Relaxed crystal structures

In2Al2AsP3 (Pc), relaxed in r2SCAN:
{"group": "Pc", "cell": {"a": 6.657, "b": 8.099, "c": 6.98, "beta": 90.09}, "sites": [["Al", "2a", 0.995, 0.8756, 0.0794], ["Al", "2a", 0.5088, 0.6189, 0.9148], ["In", "2a", 0.5088, 0.8691, 0.4176], ["In", "2a", 0.0082, 0.6255, 0.5866], ["P", "2a", 0.8925, 0.8856, 0.4062], ["P", "2a", 0.3937, 0.6102, 0.594], ["As", "2a", 0.3635, 0.8609, 0.0694], ["P", "2a", 0.8659, 0.6353, 0.9273]]}

Zn4PTe2I (I-4), relaxed in r2SCAN:
{"group": "I-4", "cell": {"a": 5.988, "c": 12.067}, "sites": [["P", "2a", 0, 0, 0], ["Te", "2b", 0, 0, 0.5], ["Te", "2c", 0, 0.5, 0.25], ["I", "2d", 0, 0.5, 0.75], ["Zn", "8g", 0.208, 0.2428, 0.1063]]}
